Relaxed structures: Sr2La2O2S3

In Sr2La2O2S3, every Sr atom was replaced by Ca or Ba. Each began in the structure of Sr2La2O2S3, and the atoms and the lattice relaxed within its symmetry.

Sr2La2O2S3 (C2/m), relaxed in LDA (VASP):
{"group": "C2/m", "cell": {"a": 13.386, "b": 4.057, "c": 10.353, "beta": 130.14}, "sites": [["La", "4i", 0.2035, 0.5, 0.1383], ["O", "4i", 0.2092, 0.5, 0.3513], ["S", "2a", 0, 0, 0], ["S", "4i", 0.1156, 0.5, 0.7816], ["Sr", "4i", 0.101, 0, 0.3534]]}

Sr2La2O2S3 (C2/m), relaxed in vdW-DF (SIESTA):
{"group": "C2/m", "cell": {"a": 13.843, "b": 4.208, "c": 10.726, "beta": 130.13}, "sites": [["La", "4i", 0.2045, 0.5, 0.1399], ["O", "4i", 0.2134, 0.5, 0.3524], ["S", "2a", 0, 0, 0], ["S", "4i", 0.1152, 0.5, 0.7785], ["Sr", "4i", 0.1008, 0, 0.3524]]}

Ca2La2O2S3 (C2/m), relaxed in PBEsol (our DFT code) (doubtful: it relaxed to a cell whose proportions differ from the given one's by over 8%):
{"group": "C2/m", "cell": {"a": 13.437, "b": 3.98, "c": 9.773, "beta": 128.54}, "sites": [["Ca", "4i", 0.2333, 0, 0.3439], ["La", "4i", 0.0645, 0.5, 0.8459], ["O", "4i", 0.1409, 0.5, 0.3631], ["S", "2a", 0, 0, 0], ["S", "4i", 0.1807, 0, 0.7797]]}

Ca2La2O2S3 (C2/m), relaxed in LDA (VASP):
{"group": "C2/m", "cell": {"a": 13.349, "b": 3.94, "c": 9.661, "beta": 128.5}, "sites": [["Ca", "4i", 0.2325, 0, 0.3434], ["La", "4i", 0.0647, 0.5, 0.8452], ["O", "4i", 0.1416, 0.5, 0.3629], ["S", "2a", 0, 0, 0], ["S", "4i", 0.1818, 0, 0.7793]]}

Ca2La2O2S3 (C2/m), relaxed in vdW-DF (SIESTA):
{"group": "C2/m", "cell": {"a": 13.754, "b": 4.096, "c": 10.036, "beta": 128.63}, "sites": [["Ca", "4i", 0.2342, 0, 0.3445], ["La", "4i", 0.0645, 0.5, 0.8456], ["O", "4i", 0.1395, 0.5, 0.3646], ["S", "2a", 0, 0, 0], ["S", "4i", 0.1769, 0, 0.7746]]}

Ba2La2O2S3 (C2/m), relaxed in LDA (VASP):
{"group": "C2/m", "cell": {"a": 13.544, "b": 4.131, "c": 9.475, "beta": 124.55}, "sites": [["Ba", "4i", 0.0953, 0, 0.3939], ["La", "4i", 0.1824, 0.5, 0.1175], ["O", "4i", 0.1849, 0.5, 0.3434], ["S", "2a", 0, 0, 0], ["S", "4i", 0.138, 0.5, 0.758]]}

Ba2La2O2S3 (C2/m), relaxed in vdW-DF (SIESTA):
{"group": "C2/m", "cell": {"a": 14.063, "b": 4.3, "c": 10.049, "beta": 125.15}, "sites": [["Ba", "4i", 0.0943, 0, 0.3839], ["La", "4i", 0.1852, 0.5, 0.1218], ["O", "4i", 0.1899, 0.5, 0.3418], ["S", "2a", 0, 0, 0], ["S", "4i", 0.1377, 0.5, 0.7658]]}

Ba2La2O2S3 (C2/m), held on the lattice of Sr2La2O2S3, relaxed in r2SCAN (our DFT code):
{"group": "C2/m", "cell": {"a": 13.647, "b": 4.14, "c": 10.559, "beta": 130.16}, "sites": [["Ba", "4i", 0.0931, 0, 0.3622], ["La", "4i", 0.1938, 0.5, 0.1287], ["O", "4i", 0.2007, 0.5, 0.3388], ["S", "2a", 0, 0, 0], ["S", "4i", 0.129, 0.5, 0.7826]]}

Ba2La2O2S3 (C2/m), held on the lattice of Sr2La2O2S3, relaxed in PBEsol (our DFT code):
{"group": "C2/m", "cell": {"a": 13.495, "b": 4.091, "c": 10.452, "beta": 130.15}, "sites": [["Ba", "4i", 0.2321, 0.5, 0.6392], ["La", "4i", 0.0662, 0.5, 0.8724], ["O", "4i", 0.1387, 0.5, 0.3392], ["S", "2a", 0, 0, 0], ["S", "4i", 0.1568, 0, 0.7862]]}

Ba2La2O2S3 (C2/m), held on the lattice of Sr2La2O2S3, relaxed in LDA (VASP):
{"group": "C2/m", "cell": {"a": 13.386, "b": 4.057, "c": 10.355, "beta": 130.14}, "sites": [["Ba", "4i", 0.0931, 0, 0.3628], ["La", "4i", 0.1931, 0.5, 0.1266], ["O", "4i", 0.1984, 0.5, 0.3387], ["S", "2a", 0, 0, 0], ["S", "4i", 0.1293, 0.5, 0.785]]}

Ba2La2O2S3 (C2/m), held on the lattice of Sr2La2O2S3, relaxed in vdW-DF (SIESTA):
{"group": "C2/m", "cell": {"a": 13.844, "b": 4.208, "c": 10.726, "beta": 130.13}, "sites": [["Ba", "4i", 0.0922, 0, 0.3605], ["La", "4i", 0.1941, 0.5, 0.1287], ["O", "4i", 0.2029, 0.5, 0.3398], ["S", "2a", 0, 0, 0], ["S", "4i", 0.1287, 0.5, 0.781]]}
